Relaxed structures: amorphous La69Zr31 oxide

A learned potential made each cell by melting and quenching, and DFT then relaxed it at 0 K.

A cell of the glass, with its volume free (La26O63Zr12), relaxed in r2SCAN+rVV10:
101
Lattice="11.6876 0 0 0 11.6876 0 0 0 11.6876" pbc="T T T"
O 2.607 0.654 0.037
O 5.176 11.228 0.019
La 3 9.776 0.056
O 1.962 3.482 0.39
O 9.944 8.314 0.518
O 6.948 8.369 0.575
O 4.949 2.206 1.185
O 0.101 6.068 1.162
La 6.767 4.14 1.26
O 4.924 5.81 1.264
O 10.054 0.127 1.486
O 9.015 3.068 1.529
O 0.537 1.586 1.624
O 8.438 6.075 1.649
O 0.972 10.134 1.56
La 11.284 3.838 1.668
Zr 5.53 0.307 1.823
O 7.462 0.727 1.857
La 2.434 6.113 1.851
O 3.441 8.422 1.968
La 8.368 10.105 1.963
La 2.808 2.141 2.201
La 5.569 7.632 2.594
La 10.423 7.327 2.703
O 6.073 10.139 2.66
Zr 11.685 11.57 2.656
O 1.641 4.121 3.089
O 4.188 0.334 3.276
O 10.393 9.767 3.318
La 8.719 1.76 3.509
O 0.87 7.282 3.708
O 7.141 3.495 3.781
La 2.081 9.274 3.776
O 1.592 0.051 4.02
O 3.642 6 4.008
O 7.605 8.602 4.002
O 10.69 0.708 4.294
O 4.111 3.059 4.279
O 10.683 3.446 4.454
O 4.334 8.966 4.586
Zr 6.125 10.092 4.729
Zr 2.566 4.435 4.832
O 9.484 6.409 4.826
O 7.808 11.402 4.826
O 6.3 6.069 4.911
Zr 5.695 4.1 5.077
La 3.289 0.842 5.424
Zr 7.764 7.4 5.632
La 9.981 10.437 5.611
Zr 11.511 2.042 5.664
O 1.782 2.705 5.809
O 0.391 9.242 5.803
La 9.011 4.313 5.93
O 5.361 11.482 6.019
La 11.667 6.993 6.08
La 4.15 7.051 6.087
O 9.405 1.951 6.322
O 1.804 5.637 6.282
O 4.186 4.635 6.407
O 6.27 8.742 6.391
O 6.739 3.29 6.63
O 9.238 8.384 6.685
O 11.491 0.246 6.915
La 7.191 0.935 7.008
O 2.846 11.312 7.347
O 7.751 6.143 7.405
O 2.89 8.42 7.422
O 10.289 5.432 7.524
O 11.488 2.892 7.753
La 4.575 10.022 7.837
La 1.091 9.938 7.925
O 8.887 11.454 8.044
La 2.531 4.105 8.186
Zr 10.29 1.165 8.3
Zr 9.321 7.208 8.404
O 11.238 7.935 8.493
O 5.839 0.236 8.907
O 9.067 2.794 9.033
La 6.907 4.271 9.048
Zr 10.731 4.227 9.221
O 4.613 4.652 9.344
O 0.845 5.105 9.403
O 2.501 2.218 9.481
O 8.186 8.167 9.727
O 11.247 0.631 10.04
O 4.684 8.929 10.018
O 9.751 5.915 10.129
O 1.146 9.484 10.326
La 6.838 10.044 10.253
La 4.627 1.621 10.519
La 0.441 7.055 10.626
La 4.726 6.63 10.694
O 6.826 2.769 10.884
O 6.955 5.648 10.91
Zr 1.222 1.971 11.008
O 11.044 3.153 11.008
La 10.925 10.325 11.345
O 8.585 10.94 11.27
La 8.893 1.635 11.429
O 2.591 7.101 11.358
Zr 8.356 7.028 11.585
